Relaxed point defects in K3InSb2 (P21/c)

Each is one defect in a periodic cell, named by the atoms that it adds and removes. Nearby atoms may have rearranged, and its site needn't be the most stable one. Unless it was free, the lattice is the bulk crystal's, which may come from another functional.

In in place of one Sb atom (In17K48Sb31, charge -1, atomic moments summing to 0.5 μB), relaxed in r2SCAN+rVV10:
96
Lattice="10.9841 -8.4984 0.0849 10.9841 8.4984 0.0849 -0.6307 0 17.8353" pbc="T T T"
Sb 6.695 -2.517 0.442
Sb 17.683 -2.507 0.547
In 6.891 3.08 0.745
In 17.845 3.07 0.845
K 12.329 -7.083 0.865
Sb 12.711 -1.994 0.95
K 12.294 1.46 0.88
Sb 12.743 6.463 0.916
K 10.021 -4.236 1.986
K 4.615 -0.151 1.953
K 10.093 4.197 1.977
K 15.613 -0.131 2.05
K 9.119 -0.003 2.433
K 20.07 -0.001 2.542
K 14.579 -4.312 2.787
K 14.512 4.148 2.791
Sb 6.888 2.277 3.594
Sb 17.829 2.31 3.689
K 6.763 -2.815 3.786
In 12.361 7.309 3.841
K 17.749 -2.834 3.884
In 12.342 -1.299 3.878
In 11.861 -6.639 4.116
Sb 11.724 1.712 4.148
Sb 9.917 -2.515 4.948
Sb 9.95 5.928 4.921
In 9.357 -5.664 5.203
K 3.994 1.366 5.218
In 9.28 2.965 5.228
K 14.884 1.472 5.316
Sb 3.802 -2.009 5.404
Sb 14.775 -1.92 5.482
K 7.189 -0.149 6.288
K 18.106 -0.11 6.372
K 12.551 -4.186 6.67
K 12.536 4.24 6.652
K 6.049 -4.416 7.036
K 0.594 -0.059 6.995
K 6.03 4.101 7.049
K 11.567 -0.043 7.11
Sb 8.906 -6.3 8.157
K 9.36 -2.863 8.199
In 3.809 -1.195 8.236
Sb 8.924 2.24 8.151
K 9.351 5.7 8.191
In 14.769 -1.159 8.347
Sb 3.968 1.72 8.55
Sb 14.939 1.741 8.658
Sb 6.394 -1.755 9.383
Sb 17.349 -1.741 9.467
In 6.566 1.154 9.655
K 11.948 -5.719 9.765
In 17.545 1.179 9.763
K 11.948 2.813 9.774
Sb 12.378 -2.252 9.869
Sb 12.379 6.265 9.861
K 15.285 -4.114 10.945
K 9.739 0.033 10.892
K 20.71 0.045 10.985
K 15.295 4.399 10.962
K 8.766 -4.265 11.343
K 8.782 4.257 11.331
K 3.231 0.095 11.617
K 14.199 0.1 11.716
Sb 6.573 1.945 12.527
K 6.444 -1.442 12.713
Sb 17.55 1.931 12.651
In 12.036 -2.942 12.779
K 17.415 -1.452 12.798
In 12.041 5.571 12.768
Sb 11.411 2.542 13.048
Sb 11.411 -5.956 13.056
Sb 9.607 -1.705 13.869
Sb 9.603 6.791 13.869
In 8.979 1.32 14.141
K 3.599 2.811 14.113
In 8.977 -7.186 14.163
K 14.577 2.809 14.198
Sb 3.472 -2.307 14.285
Sb 14.443 -2.298 14.394
K 6.805 -4.159 15.225
K 6.806 4.352 15.221
K 1.262 -0.011 15.491
K 12.236 0.015 15.588
K 11.275 -4.203 16.035
K 5.728 0.144 15.962
K 11.279 4.297 16.016
K 16.726 0.148 16.051
Sb 8.647 -6.495 17.078
K 9.057 -1.437 17.14
Sb 8.645 2.016 17.052
In 3.464 -3.093 17.164
K 9.074 7.043 17.157
In 14.456 -3.072 17.265
Sb 3.679 2.518 17.442
Sb 14.646 2.495 17.523

In in place of one K atom (In17K47Sb32, charge +2), relaxed in r2SCAN+rVV10:
96
Lattice="10.9841 -8.4984 0.0849 10.9841 8.4984 0.0849 -0.6307 0 17.8353" pbc="T T T"
Sb 6.658 -2.491 0.473
Sb 17.686 -2.574 0.578
In 6.742 3.028 0.691
In 17.897 3.102 0.809
K 12.255 -7.047 0.87
K 12.254 1.44 0.886
Sb 12.662 6.463 0.925
Sb 12.698 -2.026 0.975
K 4.515 -0.118 1.917
K 10.088 -4.292 1.992
K 15.649 -0.18 2.04
K 10 4.211 1.956
K 8.995 0.031 2.43
K 20.179 -0.089 2.492
K 14.537 -4.401 2.84
K 14.585 4.206 2.76
Sb 18.073 2.289 3.688
K 6.8 -2.798 3.791
In 12.38 -1.302 3.846
Sb 6.59 2.177 3.791
In 12.357 7.054 3.796
K 17.714 -2.856 3.91
Sb 12.162 -6.92 4.228
Sb 11.635 1.732 4.15
Sb 9.977 -2.528 4.969
Sb 9.909 5.923 4.969
K 14.915 1.505 5.199
In 9.401 -5.468 5.312
In 3.944 1.19 5.321
In 9.244 2.904 5.325
Sb 3.812 -1.757 5.377
Sb 14.78 -1.861 5.454
K 7.209 -0.176 6.315
K 18.125 -0.074 6.36
K 12.671 -4.245 6.649
K 12.6 4.286 6.666
K 6.127 -4.385 7.047
K 0.584 -0.095 7.037
K 6.007 4.132 6.999
K 11.636 -0.022 7.118
Sb 8.997 -6.237 8.136
Sb 3.962 1.663 8.224
Sb 8.935 2.246 8.177
K 9.348 5.698 8.248
K 9.404 -2.775 8.255
In 14.782 -1.117 8.318
In 3.74 -1.291 8.351
Sb 14.967 1.803 8.574
Sb 6.358 -1.742 9.366
Sb 17.358 -1.705 9.426
In 6.572 1.159 9.589
K 12.014 -5.691 9.746
In 17.529 1.189 9.729
K 11.977 2.808 9.82
Sb 12.426 -2.232 9.855
Sb 12.361 6.278 9.896
K 15.314 -4.098 10.866
K 9.77 0.047 10.895
K 20.705 0.093 10.973
K 15.301 4.381 11.006
K 8.814 -4.226 11.342
K 8.771 4.263 11.361
K 3.202 0.12 11.654
K 14.231 0.119 11.697
Sb 6.499 1.954 12.44
Sb 17.567 1.975 12.586
K 6.423 -1.438 12.707
In 12.067 -2.9 12.776
K 17.415 -1.417 12.775
In 12.028 5.543 12.832
Sb 11.431 -5.922 13.023
Sb 11.377 2.538 13.094
Sb 9.603 6.815 13.83
Sb 9.592 -1.702 13.86
In 8.993 -7.157 14.126
In 8.931 1.274 14.113
K 3.6 2.875 14.082
K 14.575 2.754 14.24
Sb 3.457 -2.328 14.312
Sb 14.458 -2.251 14.41
K 6.828 -4.132 15.198
K 6.795 4.367 15.169
K 1.249 0.026 15.476
K 12.213 0.002 15.606
K 11.28 -4.199 16.02
K 5.673 0.131 15.952
K 11.233 4.288 16.046
K 16.713 0.127 16.072
Sb 8.631 -6.492 17.051
K 9.039 -1.464 17.15
Sb 8.559 2.011 17.063
K 9.026 7.048 17.085
In 3.473 -3.106 17.159
In 14.447 -3.068 17.271
Sb 3.564 2.513 17.392
Sb 14.65 2.495 17.601

In in place of one K atom (In17K47Sb32, charge +1, atomic moments summing to 0.5 μB), relaxed in r2SCAN+rVV10:
96
Lattice="10.9841 -8.4984 0.0849 10.9841 8.4984 0.0849 -0.6307 0 17.8353" pbc="T T T"
Sb 6.658 -2.486 0.474
Sb 17.695 -2.539 0.553
In 6.811 3.05 0.742
In 17.884 3.105 0.822
K 12.276 -7.043 0.878
K 12.269 1.441 0.872
Sb 12.671 6.478 0.939
Sb 12.706 -2.033 0.974
K 10.093 -4.306 1.993
K 15.633 -0.164 2.044
K 4.553 -0.095 1.994
K 10.012 4.203 1.961
K 9.056 0.02 2.426
K 20.155 -0.049 2.506
K 14.56 4.183 2.777
K 14.534 -4.447 2.877
Sb 6.753 2.26 3.702
Sb 17.986 2.295 3.684
K 6.796 -2.797 3.795
In 12.335 7.098 3.823
K 17.732 -2.815 3.878
In 12.38 -1.304 3.851
Sb 11.705 1.724 4.143
Sb 11.973 -6.881 4.229
Sb 9.97 -2.547 4.956
Sb 9.918 5.933 4.965
K 14.924 1.488 5.233
In 9.27 2.907 5.247
In 9.387 -5.54 5.263
In 3.874 1.227 5.316
Sb 3.793 -1.792 5.389
Sb 14.783 -1.875 5.462
K 7.14 -0.12 6.285
K 18.131 -0.089 6.363
K 12.666 -4.271 6.631
K 12.587 4.272 6.657
K 6.114 -4.389 7.033
K 5.989 4.094 6.962
K 0.589 -0.087 7.057
K 11.608 -0.04 7.104
Sb 8.977 -6.246 8.139
Sb 8.935 2.236 8.138
K 9.395 -2.782 8.228
K 9.345 5.679 8.233
In 3.748 -1.28 8.339
In 14.781 -1.125 8.323
Sb 3.941 1.661 8.311
Sb 14.967 1.794 8.597
Sb 6.368 -1.746 9.363
Sb 17.359 -1.722 9.428
In 6.569 1.16 9.591
In 17.544 1.184 9.727
K 11.99 -5.682 9.751
K 11.963 2.793 9.791
Sb 12.419 -2.235 9.854
Sb 12.36 6.26 9.892
K 15.31 -4.113 10.868
K 9.761 0.052 10.893
K 20.714 0.077 10.976
K 15.299 4.383 11.001
K 8.804 -4.23 11.336
K 8.778 4.259 11.354
K 3.206 0.119 11.632
K 14.227 0.112 11.703
Sb 6.516 1.954 12.453
Sb 17.567 1.963 12.596
K 6.424 -1.433 12.708
In 12.063 -2.902 12.775
K 17.413 -1.43 12.779
In 12.03 5.547 12.819
Sb 11.433 -5.929 13.029
Sb 11.391 2.542 13.072
Sb 9.603 6.811 13.841
Sb 9.594 -1.704 13.854
In 8.993 -7.156 14.131
In 8.949 1.288 14.128
K 3.605 2.864 14.112
K 14.574 2.764 14.232
Sb 3.456 -2.318 14.311
Sb 14.45 -2.258 14.412
K 6.805 -4.135 15.206
K 6.796 4.356 15.202
K 1.251 0.024 15.483
K 12.201 0.007 15.603
K 11.292 -4.196 16.021
K 5.688 0.141 15.97
K 11.239 4.292 16.039
K 16.714 0.138 16.064
Sb 8.639 -6.47 17.049
Sb 8.603 1.993 17.038
K 9.043 -1.48 17.145
K 9.036 7.069 17.099
In 3.466 -3.088 17.169
In 14.456 -3.071 17.286
Sb 3.612 2.519 17.435
Sb 14.649 2.507 17.581

One K vacancy (In32K95Sb64, charge -1), relaxed in r2SCAN+rVV10:
191
Lattice="10.9841 -16.9968 0.0849 -10.9841 -16.9968 -0.0849 -10.3534 0 -17.9202" pbc="T T T"
Sb -14.636 -11.022 -17.572
Sb -14.639 -19.498 -17.545
Sb -3.652 -19.51 -17.476
Sb -3.653 -11.002 -17.477
In -14.463 -22.407 -17.276
In -14.47 -13.937 -17.276
In -3.48 -22.427 -17.201
In -3.478 -13.916 -17.184
K -9.051 -7.049 -17.16
K -9.079 -32.567 -17.074
K -9.058 -24.043 -17.14
K -9.056 -15.548 -17.149
Sb -8.637 -10.525 -17.062
Sb -8.644 -27.517 -17.037
Sb -8.644 -19.014 -17.046
Sb -8.656 -2.04 -17.03
K -11.287 -12.812 -16.051
K -11.281 -29.807 -16.013
K -5.733 -25.644 -15.973
K -11.293 -21.29 -16.036
K -16.753 -17.165 -16.026
K -5.733 -17.14 -15.964
K -5.738 -8.633 -15.962
K -11.298 -4.311 -16.034
K -12.232 -25.506 -15.59
K -12.241 -17.017 -15.598
K -12.213 -8.54 -15.614
K -1.277 -17.043 -15.48
K -6.834 -29.873 -15.176
K -6.834 -21.368 -15.208
K -6.817 -12.863 -15.201
K -6.847 -4.382 -15.179
Sb -14.455 -23.197 -14.41
Sb -3.462 -23.249 -14.364
Sb -14.474 -14.716 -14.405
Sb -3.477 -14.697 -14.324
K -14.628 -19.801 -14.188
K -14.602 -11.321 -14.226
In -8.987 -9.816 -14.155
In -8.989 -26.806 -14.137
K -3.667 -19.862 -14.15
In -8.984 -18.32 -14.133
K -3.621 -11.305 -14.13
In 1.907 -18.39 -14.001
Sb -9.597 -23.791 -13.859
Sb -9.592 -15.312 -13.873
Sb -9.592 -6.816 -13.886
Sb 1.342 -15.357 -13.695
Sb -11.44 -19.546 -13.065
Sb -11.432 -11.074 -13.087
Sb -0.45 -11.04 -12.981
Sb -0.54 -19.622 -12.933
In -12.047 -22.555 -12.788
In -12.038 -14.083 -12.804
K -6.477 -32.623 -12.692
K -6.405 -24.031 -12.723
In -1.064 -22.609 -12.725
K -6.409 -15.58 -12.702
In -1.082 -14.056 -12.685
K -6.449 -7.026 -12.69
Sb -6.583 -27.441 -12.525
Sb -6.575 -18.958 -12.516
Sb -6.586 -10.443 -12.517
Sb -6.651 -2.007 -12.479
K -3.221 -25.636 -11.678
K -14.225 -17.096 -11.72
K -3.081 -17.191 -11.627
K -3.223 -8.602 -11.644
K -8.798 -29.776 -11.334
K -8.781 -21.26 -11.34
K -8.802 -12.781 -11.341
K -9.014 -4.206 -11.238
K -4.284 -29.884 -10.899
K -9.724 -25.539 -10.894
K -9.698 -17.048 -10.883
K -4.335 -12.88 -10.877
K -9.709 -8.579 -10.914
K -4.335 -4.387 -10.862
K -4.051 -21.315 -10.845
K 0.915 -17.28 -10.742
Sb -12.382 -23.255 -9.886
Sb -1.332 -23.347 -9.864
Sb -12.363 -14.756 -9.894
K -11.961 -19.781 -9.781
Sb -1.442 -14.685 -9.787
K -11.96 -11.268 -9.798
In -6.541 -26.638 -9.668
K -0.972 -11.255 -9.693
In -6.504 -18.168 -9.646
In 4.38 -18.152 -9.551
In -6.56 -9.659 -9.646
Sb -6.334 -32.236 -9.37
Sb -6.333 -23.719 -9.401
Sb -6.42 -15.248 -9.368
Sb -6.398 -6.753 -9.35
Sb -3.964 -27.229 -8.551
Sb -3.888 -18.698 -8.595
Sb -3.965 -10.22 -8.551
Sb -3.973 -1.727 -8.559
In -14.741 -15.82 -8.352
In -3.721 -24.307 -8.33
In -3.817 -15.806 -8.289
In -3.795 -7.312 -8.266
K -9.344 -22.688 -8.235
K 1.602 -22.625 -8.156
K 1.619 -14.278 -8.177
K -9.377 -14.17 -8.199
Sb -8.938 -19.225 -8.118
Sb -8.952 -10.723 -8.119
Sb 2.051 -10.74 -8.057
Sb 2.014 -19.195 -8.021
K -5.999 -21.059 -7.092
K -0.698 -17.047 -7.147
K -11.568 -16.935 -7.108
K -6.026 -29.586 -7.047
K -0.571 -25.397 -7.042
K -1.468 -21.03 -7.042
K -6.034 -12.6 -7.045
K -0.595 -8.437 -7.043
K -6.055 -4.076 -7.044
K -1.554 -29.701 -6.583
K -1.556 -12.742 -6.596
K -1.538 -4.22 -6.588
K -7.1 -25.369 -6.316
K -7.121 -16.877 -6.28
K -7.146 -8.367 -6.271
K 3.881 -16.866 -6.197
Sb -3.69 -23.422 -5.497
Sb -3.755 -32.033 -5.404
Sb -3.784 -15.044 -5.407
Sb -3.766 -6.526 -5.409
K -3.909 -26.823 -5.223
In -9.281 -19.918 -5.224
K -3.923 -18.459 -5.238
In -9.296 -11.418 -5.214
In 1.701 -11.43 -5.162
K -3.925 -9.919 -5.212
K -3.911 -1.428 -5.217
In 1.701 -19.882 -5.149
Sb -9.891 -22.939 -4.951
Sb 1.085 -22.888 -4.885
Sb -9.903 -14.436 -4.925
Sb 1.084 -14.442 -4.886
Sb -0.754 -27.159 -4.077
Sb -11.73 -18.685 -4.14
Sb -0.761 -18.682 -4.088
Sb -0.748 -10.191 -4.085
In -1.363 -32.668 -3.778
In -1.351 -24.107 -3.828
K -6.699 -22.671 -3.831
In -1.36 -15.695 -3.827
K -6.737 -14.176 -3.784
In -1.357 -7.175 -3.798
K 4.251 -22.649 -3.72
K 4.258 -14.174 -3.729
Sb -6.886 -19.279 -3.593
Sb -6.889 -10.784 -3.593
Sb 4.105 -19.261 -3.507
Sb 4.115 -10.78 -3.538
K -3.507 -21.111 -2.759
K -3.523 -29.615 -2.739
K -3.529 -12.634 -2.748
K -3.527 -4.125 -2.731
K 1.876 -25.451 -2.351
K -9.104 -16.975 -2.391
K 1.89 -8.478 -2.356
K 1.87 -16.967 -2.348
K -4.604 -25.334 -1.965
K -4.625 -16.849 -1.966
K -4.627 -8.348 -1.968
K 0.922 -29.689 -1.877
K 0.924 -21.172 -1.906
K 6.369 -16.846 -1.879
K 0.934 -12.696 -1.916
K 0.937 -4.197 -1.893
Sb -1.709 -31.969 -0.872
Sb -1.71 -23.458 -0.893
Sb -1.723 -14.976 -0.899
Sb -1.709 -6.48 -0.898
K -1.294 -26.926 -0.795
K -1.3 -18.437 -0.801
K -1.293 -9.952 -0.812
K -1.297 -1.447 -0.778
In -6.884 -20.067 -0.729
In 4.107 -20.064 -0.661
In -6.883 -11.58 -0.735
In 4.111 -11.568 -0.671
Sb -6.695 -22.98 -0.472
Sb 4.276 -22.98 -0.382
Sb -6.727 -14.494 -0.436
Sb 4.285 -14.479 -0.385
